Relaxed structures from a DFT study of an adatom of Ti on free-standing monolayer antimonene (buckled honeycomb)

They can include metastable forms and reference structures, such as a clean host or a free molecule. Learned potentials proposed many of the starting structures, and made any amorphous part.

A slab (Sb72Ti, charge +1, net moment 1 μB), relaxed in r2SCAN+rVV10:
73
Lattice="24.4254 0 0 -12.2127 21.153 0 0 0 18" pbc="T T F"
Sb 17.623 3.107 7.514
Sb 20.411 0.026 8.068
Sb 3.887 21.036 8.098
Sb 16.265 7.09 8.153
Sb 6.069 17.629 8.24
Sb -6.065 10.554 8.269
Sb -8.14 14.101 8.344
Sb 1.95 17.556 8.317
Sb 10.207 17.63 8.3
Sb 12.109 -0.001 8.419
Sb 14.068 3.585 8.371
Sb 20.391 6.886 8.379
Sb -1.987 10.56 8.371
Sb 14.226 10.554 8.361
Sb -4.073 14.104 8.354
Sb -0.009 14.051 8.414
Sb 8.142 14.076 8.416
Sb 12.213 14.098 8.388
Sb -2.081 17.629 8.425
Sb -10.15 17.654 8.417
Sb 0.025 0.075 8.471
Ti 20.12 2.871 8.529
Sb 12.139 7.012 8.546
Sb 10.16 10.557 8.547
Sb 4.08 14.096 8.464
Sb -6.12 17.651 8.469
Sb 4.063 0.038 8.642
Sb 8.095 0.021 8.618
Sb 2.096 10.577 8.613
Sb 10.132 3.545 8.687
Sb -1.685 3.685 8.686
Sb 0.114 7.083 8.667
Sb 6.122 10.553 8.663
Sb 2.199 3.579 8.761
Sb 6.146 3.558 8.813
Sb 8.136 7.042 8.786
Sb 4.124 7.056 8.835
Sb 18.184 1.11 9.622
Sb 16.423 4.633 9.602
Sb 8.115 18.876 9.809
Sb 14.264 1.168 9.884
Sb 18.298 8.168 9.852
Sb -4.07 11.728 9.941
Sb 16.322 11.711 9.92
Sb 4.01 18.774 9.86
Sb 22.271 1.151 10.031
Sb -2.115 8.237 10.038
Sb 14.326 8.18 9.961
Sb -6.114 15.238 10.003
Sb -2.051 15.253 10.012
Sb 2.004 15.276 10.029
Sb 10.175 15.316 9.989
Sb 14.258 15.266 9.996
Sb 6.142 15.366 9.994
Sb -0.001 18.778 10.007
Sb 12.184 18.804 9.996
Sb -0.043 11.746 10.098
Sb 12.261 11.768 10.052
Sb -8.158 18.759 10.139
Sb -4.078 18.752 10.133
Sb 10.191 1.132 10.214
Sb 12.223 4.708 10.235
Sb 4.098 11.838 10.217
Sb 8.183 11.822 10.176
Sb 6.097 1.138 10.331
Sb 1.988 1.156 10.264
Sb 10.244 8.275 10.268
Sb 8.197 4.7 10.429
Sb 0.228 4.816 10.404
Sb 20.614 4.826 10.354
Sb 2.06 8.317 10.359
Sb 6.152 8.294 10.415
Sb 4.156 4.72 10.486

A slab (Sb72Ti, charge +1, net moment 3 μB), relaxed in r2SCAN+rVV10:
73
Lattice="24.4254 0 0 -12.2127 21.153 0 0 0 18" pbc="T T F"
Sb -2.209 4.404 7.102
Sb 2.176 3.406 7.925
Sb -4.005 6.993 7.986
Sb 16.244 7.037 8.003
Sb 4.114 7.088 8.009
Sb 0.061 7.158 7.98
Sb -6.085 10.577 7.984
Sb 10.173 10.58 8.037
Sb 14.237 10.585 7.995
Sb 6.122 3.502 8.087
Sb 10.168 3.498 8.137
Sb 8.165 7.039 8.06
Sb 12.203 7.027 8.069
Sb -2.029 10.583 8.07
Sb 2.03 10.583 8.104
Sb 6.114 10.6 8.068
Sb -8.122 14.106 8.062
Sb -4.05 14.113 8.125
Sb 8.144 14.138 8.1
Sb 12.203 14.133 8.057
Sb -10.167 17.645 8.129
Sb 18.172 3.414 8.151
Sb 14.218 3.493 8.183
Sb 0.004 14.105 8.184
Sb 4.062 14.125 8.16
Sb -6.1 17.637 8.159
Sb -2.019 17.623 8.216
Sb 6.092 17.673 8.23
Sb -8.156 21.122 8.181
Sb -4.058 21.13 8.161
Sb 0.006 21.129 8.226
Sb 2.047 17.634 8.269
Sb 10.175 17.702 8.251
Sb 4.095 21.123 8.343
Sb 24.301 0.133 8.597
Sb 20.473 0.185 8.8
Ti 22.373 2.386 8.924
Sb -0.124 4.547 9.178
Sb 20.429 4.525 9.489
Sb 4.048 4.736 9.625
Sb -2.015 8.184 9.64
Sb 18.291 8.221 9.584
Sb 14.245 8.255 9.645
Sb 16.286 11.709 9.633
Sb 12.217 11.757 9.646
Sb 8.126 4.712 9.722
Sb 16.238 4.774 9.746
Sb 2.099 8.207 9.697
Sb 6.132 8.232 9.669
Sb 10.185 8.241 9.681
Sb -4.094 11.716 9.688
Sb 4.083 11.733 9.731
Sb 8.159 11.76 9.688
Sb -6.115 15.252 9.738
Sb 10.191 15.26 9.749
Sb 14.254 15.251 9.695
Sb 6.11 1.18 9.756
Sb 10.159 1.176 9.803
Sb 12.177 4.718 9.758
Sb -0.011 11.712 9.752
Sb 2.037 15.242 9.837
Sb -2.045 15.251 9.812
Sb 6.127 15.266 9.778
Sb -8.144 18.771 9.801
Sb -4.08 18.796 9.812
Sb 14.216 1.183 9.871
Sb 2.155 1.297 9.856
Sb 12.268 18.73 9.898
Sb -0.012 18.795 9.876
Sb 4.073 18.755 9.938
Sb 8.129 18.721 9.965
Sb 18.171 1.288 10.061
Sb 22.49 0.576 10.898

A slab (Sb72Ti, charge +1, net moment 1 μB), relaxed in HSE06:
73
Lattice="24.4802 0 0 -12.2401 21.2005 0 0 0 18" pbc="T T F"
Sb -2.033 3.901 6.74
Sb 2.233 3.305 7.939
Sb 18.171 3.306 7.912
Sb 4.077 7.107 7.943
Sb 16.323 7.11 7.92
Sb -4.09 7.181 7.925
Sb 0.014 7.181 7.936
Sb 8.163 7.048 7.973
Sb 12.233 7.049 7.961
Sb 6.105 10.64 8.025
Sb 10.199 10.629 7.972
Sb 14.294 10.644 8.017
Sb 6.146 3.481 8.116
Sb 10.197 3.493 8.114
Sb 14.252 3.482 8.089
Sb 8.15 14.193 8.112
Sb 12.251 14.195 8.115
Sb -6.081 10.623 8.159
Sb -2.04 10.627 8.227
Sb 2.001 10.62 8.167
Sb 4.05 14.174 8.248
Sb -8.13 14.177 8.255
Sb -10.171 17.732 8.349
Sb 6.093 17.729 8.33
Sb 10.202 17.769 8.34
Sb -4.08 21.157 8.303
Sb -0.007 21.156 8.287
Sb -4.065 14.141 8.365
Sb -0.018 14.139 8.361
Sb -6.119 17.67 8.426
Sb -2.043 17.653 8.413
Sb 2.036 17.668 8.407
Sb -8.188 21.142 8.434
Sb 4.107 21.141 8.404
Sb -0.168 4.496 8.897
Sb 20.567 4.495 8.885
Ti 22.44 2.356 9
Sb 20.568 0.218 9.101
Sb 24.312 0.218 9.114
Sb 16.343 4.77 9.549
Sb 4.058 4.771 9.578
Sb 6.126 8.242 9.574
Sb 14.277 8.24 9.558
Sb 18.328 8.18 9.647
Sb 10.202 8.256 9.562
Sb 8.178 11.771 9.63
Sb 12.224 11.77 9.628
Sb 8.169 4.754 9.676
Sb 12.237 4.753 9.661
Sb -2.042 8.144 9.662
Sb 2.07 8.183 9.664
Sb 4.111 11.739 9.745
Sb 16.289 11.735 9.741
Sb 10.203 1.221 9.843
Sb 6.157 15.293 9.829
Sb 10.199 15.285 9.773
Sb 14.241 15.29 9.839
Sb 6.152 1.231 9.88
Sb 14.25 1.232 9.852
Sb -4.092 11.72 9.883
Sb 0.01 11.721 9.885
Sb -6.134 15.272 9.975
Sb -2.039 15.288 10.015
Sb 2.053 15.275 9.964
Sb 4.079 18.808 10.042
Sb -4.072 18.868 10.011
Sb -0.005 18.869 9.998
Sb 2.232 1.406 10.079
Sb 18.163 1.407 10.052
Sb 8.144 18.733 10.063
Sb 12.251 18.733 10.075
Sb -8.16 18.806 10.067
Sb 22.433 0.81 11.26

A slab (Sb72Ti, charge +1, net moment 1 μB), relaxed in HSE06:
73
Lattice="24.4802 0 0 -12.2401 21.2005 0 0 0 18" pbc="T T F"
Sb -0.096 1.032 7.058
Sb -4.053 7.074 8.1
Sb 16.307 7.059 8.089
Sb -6.116 10.619 8.115
Sb -8.161 21.115 8.141
Sb 10.189 3.53 8.247
Sb 14.267 3.505 8.188
Sb 18.394 3.495 8.23
Sb 12.203 7.071 8.19
Sb -1.995 10.603 8.247
Sb 14.252 10.632 8.158
Sb -4.05 14.143 8.221
Sb -8.16 14.159 8.178
Sb -6.131 17.65 8.235
Sb 6.112 3.576 8.341
Sb -0.025 6.986 8.347
Sb 10.166 10.628 8.296
Sb 12.229 14.199 8.323
Sb -2.022 17.666 8.316
Sb -4.136 21.195 8.275
Sb -0.004 21.17 8.33
Sb 2.13 3.698 8.367
Sb 8.123 7.077 8.358
Sb 2.047 10.563 8.436
Sb 0.046 14.142 8.389
Sb 4.072 7.041 8.491
Sb 6.116 10.634 8.466
Sb 4.092 14.13 8.54
Sb 8.162 14.227 8.505
Sb 2.083 17.667 8.498
Sb 14.135 17.756 8.473
Sb 4.13 21.151 8.454
Sb 22.669 2.987 8.632
Sb 6.177 17.698 8.759
Sb 10.203 17.959 8.893
Sb 8.345 21.122 9.105
Ti 11.321 20.884 9.224
Sb 1.682 1.02 9.304
Sb 14.292 8.248 9.736
Sb 18.35 8.231 9.692
Sb 16.325 11.774 9.749
Sb 12.257 4.72 9.812
Sb 16.31 4.74 9.756
Sb 20.337 4.815 9.808
Sb -2.112 8.234 9.838
Sb -4.104 11.758 9.788
Sb -6.121 15.281 9.823
Sb 6.017 1.165 9.861
Sb 10.16 1.191 9.88
Sb 14.262 1.234 9.914
Sb 8.201 4.692 9.929
Sb 10.231 8.252 9.885
Sb 12.257 11.778 9.857
Sb -2.069 15.302 9.917
Sb 14.34 15.285 9.903
Sb -4.115 18.833 9.875
Sb -8.131 18.866 9.881
Sb 0.06 4.663 10.034
Sb 1.962 8.187 10.031
Sb -0.038 11.763 9.971
Sb 8.223 11.795 10.026
Sb -0.041 18.854 9.995
Sb 18.273 1.338 10.087
Sb 4.175 4.683 10.111
Sb 6.148 8.251 10.052
Sb 4.056 11.736 10.102
Sb 2.013 15.305 10.102
Sb 10.294 15.318 10.089
Sb 6.117 15.248 10.22
Sb 4.023 18.892 10.201
Sb 12.444 18.765 10.546
Sb 8.074 18.741 10.63
Sb 22.31 1.346 10.942

A slab (Sb72Ti), relaxed in HSE06:
73
Lattice="24.4802 0 0 -12.2401 21.2005 0 0 0 18" pbc="T T F"
Sb 0.231 0.128 7.14
Sb 18.354 10.598 8.422
Sb 1.98 3.604 8.475
Sb 16.308 7.044 8.524
Sb -4.084 7.081 8.471
Sb -2.007 10.615 8.473
Sb 14.254 10.603 8.529
Sb -8.151 14.124 8.481
Sb -4.052 14.156 8.478
Sb -8.129 21.111 8.479
Sb 8.122 -0.002 8.632
Sb 6.098 3.52 8.581
Sb 10.181 3.517 8.619
Sb 14.274 3.52 8.61
Sb 4.06 7.035 8.629
Sb -0.022 7.053 8.551
Sb 8.137 7.059 8.619
Sb 12.215 7.053 8.578
Sb 2.065 10.602 8.598
Sb 10.186 10.602 8.614
Sb 0.05 14.163 8.586
Sb -6.145 17.654 8.559
Sb -2.027 17.688 8.601
Sb 12.255 -0.002 8.673
Sb 16.384 -0.001 8.749
Sb 18.406 3.533 8.663
Sb 6.126 10.614 8.674
Sb 4.122 14.159 8.722
Sb 12.263 14.172 8.672
Sb 2.083 17.691 8.722
Sb 22.401 3.376 8.793
Sb 8.191 14.189 8.752
Sb 14.123 17.711 8.801
Sb 6.198 17.712 8.928
Sb 10.233 17.856 9.086
Sb 8.343 21.132 9.081
Sb 1.617 0.933 9.449
Ti 11.387 20.707 9.399
Sb -4.087 11.773 10.039
Sb 14.284 8.245 10.138
Sb -2.074 8.277 10.1
Sb 18.368 8.273 10.065
Sb 16.35 11.768 10.071
Sb -6.109 15.265 10.109
Sb 6.036 1.175 10.198
Sb 10.173 1.176 10.244
Sb 4.035 4.64 10.196
Sb 0.011 4.719 10.195
Sb 8.126 4.691 10.212
Sb 12.23 4.711 10.206
Sb 16.312 4.729 10.196
Sb 20.399 4.841 10.226
Sb 1.997 8.231 10.19
Sb 6.104 8.222 10.244
Sb 10.195 8.234 10.208
Sb -0.016 11.78 10.151
Sb 12.251 11.76 10.203
Sb 14.39 15.245 10.236
Sb -2.046 15.297 10.154
Sb -4.113 18.815 10.195
Sb -8.149 18.852 10.202
Sb 14.29 1.21 10.277
Sb 4.066 11.762 10.272
Sb 8.192 11.769 10.28
Sb 2.034 15.308 10.288
Sb -0.02 18.841 10.273
Sb 18.388 1.256 10.377
Sb 6.136 15.275 10.41
Sb 10.28 15.294 10.384
Sb 4.058 18.878 10.409
Sb 8.115 18.82 10.738
Sb 22.323 1.434 10.853
Sb 12.4 18.614 10.86

A slab (Sb72Ti, net moment 2 μB), relaxed in HSE06:
73
Lattice="24.4802 0 0 -12.2401 21.2005 0 0 0 18" pbc="T T F"
Sb -2.09 4.208 7.018
Sb 0.047 7.133 7.896
Sb 20.335 7.123 7.883
Sb 2.173 3.372 7.967
Sb 4.091 7.1 8.039
Sb -2.04 10.624 8.031
Sb 18.246 3.396 8.053
Sb 8.172 7.063 8.146
Sb 16.299 7.098 8.051
Sb 2.049 10.618 8.101
Sb 18.34 10.625 8.088
Sb 6.14 3.512 8.154
Sb 10.2 3.526 8.186
Sb 14.262 3.517 8.179
Sb 12.224 7.064 8.152
Sb 6.135 10.626 8.17
Sb 10.199 10.617 8.209
Sb 14.261 10.629 8.174
Sb 0.004 14.15 8.17
Sb -4.082 14.152 8.164
Sb 4.096 14.157 8.231
Sb 16.302 14.155 8.231
Sb -2.036 17.678 8.225
Sb -4.078 21.189 8.218
Sb 0.006 21.193 8.229
Sb 8.177 14.167 8.297
Sb 12.228 14.168 8.308
Sb -6.134 17.675 8.277
Sb 2.06 17.682 8.285
Sb 6.124 17.679 8.345
Sb -8.185 21.15 8.32
Sb 14.276 17.666 8.353
Sb 4.122 21.17 8.362
Sb 10.215 17.732 8.487
Sb 24.367 0.082 8.742
Sb 20.516 0.131 8.858
Ti 22.439 2.356 8.999
Sb -0.117 4.581 9.143
Sb 20.512 4.63 9.258
Sb -2.057 8.18 9.514
Sb 4.037 4.742 9.639
Sb 18.363 8.245 9.648
Sb 16.343 4.762 9.681
Sb 2.034 8.233 9.658
Sb 6.099 8.23 9.718
Sb 14.293 8.236 9.725
Sb -4.069 11.744 9.694
Sb -0.019 11.745 9.705
Sb 6.136 1.194 9.822
Sb 10.199 1.185 9.814
Sb 14.259 1.2 9.848
Sb 8.153 4.719 9.772
Sb 12.236 4.722 9.782
Sb 10.195 8.234 9.777
Sb 4.063 11.755 9.771
Sb 8.155 11.762 9.832
Sb 12.241 11.76 9.838
Sb 16.338 11.756 9.771
Sb -6.102 15.283 9.828
Sb -2.04 15.296 9.793
Sb 2.024 15.286 9.832
Sb -4.065 18.848 9.849
Sb 2.153 1.316 9.947
Sb 6.109 15.293 9.901
Sb 14.299 15.287 9.914
Sb -0.013 18.85 9.856
Sb 18.226 1.34 10.033
Sb 10.199 15.288 9.97
Sb -8.141 18.814 9.95
Sb 4.068 18.812 9.963
Sb 8.113 18.779 10.105
Sb 12.304 18.789 10.116
Sb 22.489 0.505 10.982

A slab (Sb72Ti), relaxed in HSE06:
73
Lattice="24.4802 0 0 -12.2401 21.2005 0 0 0 18" pbc="T T F"
Sb -2.038 3.953 6.832
Sb 0.041 7.033 7.869
Sb 20.361 7.03 7.861
Sb 2.333 3.36 7.999
Sb 18.066 3.355 8
Sb 16.264 7.101 8.042
Sb 4.135 7.105 8.058
Sb -2.037 10.54 8.065
Sb 2.042 10.581 8.12
Sb 18.359 10.579 8.095
Sb 6.171 3.535 8.205
Sb 10.199 3.538 8.214
Sb 14.228 3.531 8.204
Sb 8.181 7.072 8.2
Sb 12.214 7.071 8.191
Sb 6.151 10.648 8.18
Sb 10.196 10.637 8.21
Sb 14.244 10.646 8.155
Sb -4.072 14.099 8.165
Sb -0.003 14.099 8.183
Sb -8.175 14.164 8.211
Sb 4.093 14.164 8.245
Sb -2.038 17.646 8.204
Sb -4.058 21.188 8.196
Sb -0.02 21.186 8.204
Sb 8.178 14.216 8.272
Sb 12.215 14.216 8.256
Sb -6.127 17.649 8.255
Sb 2.048 17.647 8.281
Sb -8.139 21.131 8.306
Sb 4.058 21.128 8.324
Sb -10.222 17.753 8.351
Sb 6.137 17.751 8.376
Sb 10.197 17.849 8.47
Sb -0.128 0.315 9.01
Sb 20.527 0.316 9.017
Ti 22.44 2.358 9.002
Sb -0.128 4.396 8.99
Sb 20.528 4.395 8.987
Sb -2.042 8.066 9.522
Sb 2.016 8.163 9.642
Sb 18.38 8.166 9.625
Sb 4.097 4.784 9.706
Sb 16.302 4.787 9.7
Sb 14.29 8.271 9.733
Sb -4.062 11.697 9.714
Sb -0.025 11.695 9.73
Sb 16.334 11.751 9.746
Sb 6.168 1.177 9.819
Sb 10.198 1.175 9.814
Sb 14.229 1.18 9.829
Sb 8.181 4.727 9.83
Sb 12.218 4.729 9.825
Sb 6.11 8.268 9.751
Sb 10.201 8.273 9.812
Sb 4.064 11.749 9.777
Sb 8.167 11.818 9.827
Sb 12.237 11.818 9.811
Sb -6.09 15.261 9.814
Sb -2.044 15.271 9.79
Sb 2.005 15.262 9.844
Sb -4.061 18.838 9.819
Sb -0.026 18.839 9.832
Sb 6.121 15.332 9.895
Sb 14.282 15.331 9.866
Sb 10.203 15.372 9.921
Sb -8.109 18.804 9.947
Sb 2.33 1.353 10.006
Sb 18.071 1.357 10.017
Sb 4.028 18.807 9.973
Sb 8.124 18.879 10.138
Sb 12.281 18.877 10.126
Sb 22.445 0.754 11.168

A slab (Sb72Ti, charge +2), relaxed in HSE06:
73
Lattice="24.4802 0 0 -12.2401 21.2005 0 0 0 18" pbc="T T F"
Sb -2.041 3.848 6.74
Sb 2.241 3.308 7.942
Sb 18.16 3.309 7.943
Sb 4.07 7.112 7.985
Sb 8.164 7.05 7.978
Sb 12.238 7.051 7.98
Sb 16.33 7.111 7.989
Sb 6.096 10.639 8.029
Sb 10.201 10.629 7.956
Sb 14.306 10.639 8.032
Sb 6.156 3.47 8.124
Sb 10.2 3.478 8.146
Sb 14.245 3.47 8.125
Sb -4.068 7.217 8.067
Sb -0.013 7.216 8.065
Sb 8.135 14.187 8.051
Sb 12.267 14.186 8.053
Sb -6.062 10.612 8.249
Sb 1.982 10.612 8.245
Sb 10.201 17.752 8.187
Sb -8.107 14.174 8.277
Sb 4.027 14.174 8.273
Sb -10.143 17.739 8.276
Sb 6.064 17.74 8.272
Sb -2.04 10.626 8.359
Sb -8.166 21.156 8.427
Sb -4.07 21.152 8.367
Sb -0.01 21.152 8.366
Sb 4.086 21.157 8.423
Sb -4.057 14.13 8.455
Sb -0.023 14.13 8.453
Sb -2.04 17.646 8.502
Sb -6.096 17.664 8.461
Sb 2.016 17.664 8.457
Sb -0.19 4.454 8.914
Sb 20.591 4.455 8.915
Ti 22.44 2.357 9
Sb 20.591 0.258 9.086
Sb 24.29 0.259 9.087
Sb 4.068 4.755 9.601
Sb 16.333 4.754 9.603
Sb 6.139 8.247 9.597
Sb 14.262 8.247 9.6
Sb 10.2 8.267 9.57
Sb 8.181 11.786 9.612
Sb 12.219 11.786 9.614
Sb 8.167 4.759 9.691
Sb 12.234 4.758 9.692
Sb 10.2 15.293 9.686
Sb -2.039 8.155 9.835
Sb 2.093 8.168 9.756
Sb 18.308 8.168 9.76
Sb 4.13 11.739 9.782
Sb 16.27 11.739 9.786
Sb 6.179 15.307 9.8
Sb 14.221 15.307 9.804
Sb 6.149 1.244 9.918
Sb 10.2 1.234 9.915
Sb 14.252 1.243 9.917
Sb -4.105 11.721 10.003
Sb 0.026 11.721 10
Sb -6.146 15.276 10.035
Sb 2.067 15.276 10.031
Sb 8.174 18.701 9.951
Sb 12.226 18.702 9.953
Sb 4.096 18.806 10.049
Sb 2.235 1.407 10.069
Sb 18.165 1.405 10.067
Sb -2.039 15.283 10.116
Sb -8.176 18.806 10.053
Sb -4.08 18.865 10.087
Sb 0.001 18.865 10.085
Sb 22.44 0.867 11.26

A slab (Sb72Ti, charge -1, net moment 1 μB), relaxed in r2SCAN+rVV10:
73
Lattice="24.4254 0 0 -12.2127 21.153 0 0 0 18" pbc="T T F"
Sb 0.293 0.188 7.24
Sb -2.004 10.565 8.097
Sb 18.291 10.561 8.057
Sb -4.064 14.131 8.083
Sb 16.254 14.107 8.149
Sb 20.345 7.026 8.168
Sb 0.045 14.126 8.203
Sb -2.035 17.666 8.249
Sb 2.012 3.519 8.339
Sb -0.015 6.983 8.282
Sb 16.253 7.008 8.26
Sb 2.067 10.555 8.273
Sb 14.194 10.571 8.256
Sb -6.172 17.649 8.252
Sb -8.163 21.14 8.321
Sb 8.098 0.033 8.392
Sb 12.217 0.021 8.403
Sb 6.089 3.522 8.431
Sb 10.159 3.521 8.443
Sb 14.242 3.512 8.414
Sb 4.073 7.002 8.417
Sb 12.177 7.032 8.386
Sb 6.123 10.571 8.421
Sb 10.158 10.578 8.418
Sb 4.116 14.118 8.398
Sb 2.076 17.658 8.389
Sb 16.341 0.019 8.512
Sb 18.372 3.489 8.479
Sb 8.124 7.041 8.452
Sb 8.182 14.142 8.515
Sb 12.202 14.164 8.469
Sb 22.379 3.305 8.643
Sb 6.175 17.667 8.62
Sb 14.051 17.73 8.623
Sb 10.226 17.792 8.82
Sb 8.307 21.115 8.826
Ti 11.289 20.623 9.425
Sb 1.692 0.974 9.615
Sb 18.335 8.267 9.748
Sb -4.082 11.749 9.65
Sb 16.323 11.752 9.74
Sb -2.079 8.261 9.778
Sb -0.034 11.754 9.786
Sb -6.099 15.227 9.754
Sb -2.055 15.253 9.771
Sb 1.975 8.22 9.918
Sb 14.27 8.24 9.902
Sb 2.004 15.263 9.939
Sb -4.107 18.757 9.888
Sb 6.051 1.164 10.028
Sb 10.155 1.152 10.031
Sb 0.031 4.704 10.006
Sb 4.036 4.658 10.045
Sb 12.213 4.701 10.033
Sb 16.29 4.729 9.987
Sb 20.361 4.846 10.006
Sb 10.178 8.227 10.037
Sb 4.034 11.738 9.972
Sb 12.24 11.745 9.983
Sb 14.375 15.214 9.987
Sb -8.119 18.827 9.98
Sb -0.033 18.781 9.953
Sb 14.239 1.18 10.055
Sb 8.117 4.685 10.064
Sb 6.076 8.221 10.05
Sb 8.143 11.745 10.064
Sb 6.095 15.241 10.122
Sb 4.032 18.814 10.118
Sb 18.317 1.227 10.215
Sb 10.222 15.251 10.209
Sb 8.085 18.768 10.437
Sb 12.316 18.437 10.746
Sb 22.121 1.442 10.76

A slab (Sb72Ti, charge -1, net moment 3 μB), relaxed in r2SCAN+rVV10:
73
Lattice="24.4254 0 0 -12.2127 21.153 0 0 0 18" pbc="T T F"
Sb 0.166 1.032 7.206
Sb -1.678 2.948 8.268
Sb 2.28 3.68 8.388
Sb -0.013 7.052 8.424
Sb -8.079 21.089 8.361
Sb 8.14 0.021 8.629
Sb -2.066 10.526 8.576
Sb 2.062 10.561 8.613
Sb -4.1 14.071 8.594
Sb 0.007 14.09 8.61
Sb -6.156 17.597 8.578
Sb -2.036 17.622 8.609
Sb 6.174 3.591 8.674
Sb 4.163 7.054 8.681
Sb 18.283 10.533 8.698
Sb 16.221 14.092 8.697
Sb 12.213 0.002 8.767
Sb 10.221 3.541 8.811
Sb 20.37 6.845 8.785
Sb 6.154 10.58 8.798
Sb 14.225 10.551 8.842
Sb 4.103 14.11 8.779
Sb 2.062 17.62 8.771
Sb 14.056 17.761 8.836
Sb 14.258 3.507 8.873
Sb 12.231 7.044 8.913
Sb 16.298 6.991 8.866
Sb 8.183 7.065 8.875
Sb 10.189 10.585 8.921
Sb 8.151 14.107 8.92
Sb 12.173 14.136 8.908
Sb 4.08 21.135 8.921
Sb 18.403 3.476 9.032
Sb 6.164 17.667 9.022
Sb 10.178 17.693 9.136
Sb 8.23 21.12 9.148
Ti 23.657 0.053 9.523
Sb 1.886 1.148 9.656
Sb 0.059 4.6 9.886
Sb 6.005 1.16 10.15
Sb -1.961 8.17 10.188
Sb 1.985 8.154 10.152
Sb -4.06 11.731 10.228
Sb -0.025 11.709 10.186
Sb -6.111 15.269 10.23
Sb -2.059 15.252 10.2
Sb -4.115 18.782 10.188
Sb -8.134 18.894 10.181
Sb 4.129 4.719 10.301
Sb 4.033 11.714 10.332
Sb 1.983 15.23 10.326
Sb -0.052 18.76 10.316
Sb 10.128 1.14 10.351
Sb 8.152 4.662 10.417
Sb 6.086 8.239 10.417
Sb 18.403 8.191 10.368
Sb 16.309 11.766 10.357
Sb 14.283 15.36 10.389
Sb 14.2 1.146 10.469
Sb 12.224 4.669 10.494
Sb 16.286 4.666 10.526
Sb 10.195 8.226 10.53
Sb 14.295 8.222 10.493
Sb 8.115 11.743 10.504
Sb 12.246 11.769 10.506
Sb 6.072 15.232 10.516
Sb 4.001 18.773 10.518
Sb 18.26 1.133 10.643
Sb 10.158 15.238 10.601
Sb 21.988 1.807 10.794
Sb 20.216 4.785 10.765
Sb 8.126 18.777 10.782
Sb 12.22 18.777 10.774

A slab (Sb72Ti, charge -1, net moment 3 μB), relaxed in HSE06:
73
Lattice="24.4802 0 0 -12.2401 21.2005 0 0 0 18" pbc="T T F"
Sb 0.248 1.064 7.174
Sb -1.628 2.922 8.274
Sb -8.057 21.155 8.328
Sb 2.326 3.744 8.357
Sb -0.012 7.071 8.447
Sb 8.177 0.04 8.647
Sb -2.067 10.56 8.616
Sb -4.106 14.115 8.626
Sb -6.165 17.649 8.584
Sb 6.21 3.634 8.698
Sb 4.189 7.121 8.731
Sb 2.067 10.61 8.688
Sb 18.312 10.571 8.734
Sb 0.006 14.134 8.682
Sb 16.252 14.129 8.728
Sb -2.038 17.674 8.653
Sb 12.228 0.021 8.829
Sb 20.389 6.887 8.795
Sb 2.057 17.669 8.846
Sb 14.272 3.538 8.947
Sb 10.247 3.575 8.883
Sb 16.314 7.03 8.917
Sb 6.172 10.636 8.913
Sb 14.241 10.599 8.922
Sb 4.104 14.159 8.884
Sb 14.081 17.8 8.86
Sb 16.28 -0.002 8.973
Sb 18.41 3.5 9.048
Sb 8.201 7.112 8.971
Sb 12.244 7.085 9.005
Sb 10.202 10.635 9.04
Sb 8.158 14.151 9.027
Sb 12.186 14.187 8.995
Sb 6.163 17.719 9.085
Sb 20.41 0.02 9.152
Sb 10.202 17.738 9.186
Ti 23.81 0.019 9.49
Sb 1.97 1.218 9.589
Sb 0.094 4.598 9.872
Sb 6.028 1.179 10.133
Sb -1.977 8.182 10.194
Sb 1.978 8.179 10.182
Sb -0.04 11.744 10.238
Sb -4.074 11.766 10.246
Sb -6.13 15.324 10.235
Sb -2.078 15.302 10.237
Sb -4.134 18.844 10.194
Sb -8.151 18.968 10.156
Sb 4.149 4.759 10.3
Sb 10.136 1.157 10.391
Sb 18.436 8.229 10.389
Sb 4.028 11.756 10.42
Sb 16.351 11.814 10.394
Sb 1.969 15.282 10.401
Sb 14.331 15.415 10.418
Sb -0.066 18.82 10.363
Sb 14.205 1.168 10.527
Sb 8.165 4.686 10.471
Sb 6.091 8.277 10.498
Sb 12.245 4.7 10.568
Sb 16.32 4.702 10.563
Sb 10.215 8.264 10.625
Sb 14.326 8.262 10.555
Sb 8.13 11.796 10.617
Sb 12.277 11.823 10.592
Sb 6.079 15.301 10.601
Sb 4.001 18.839 10.57
Sb 18.261 1.159 10.656
Sb 20.261 4.798 10.74
Sb 10.172 15.31 10.676
Sb 22.043 1.754 10.757
Sb 12.266 18.778 10.826
Sb 8.145 18.876 10.789
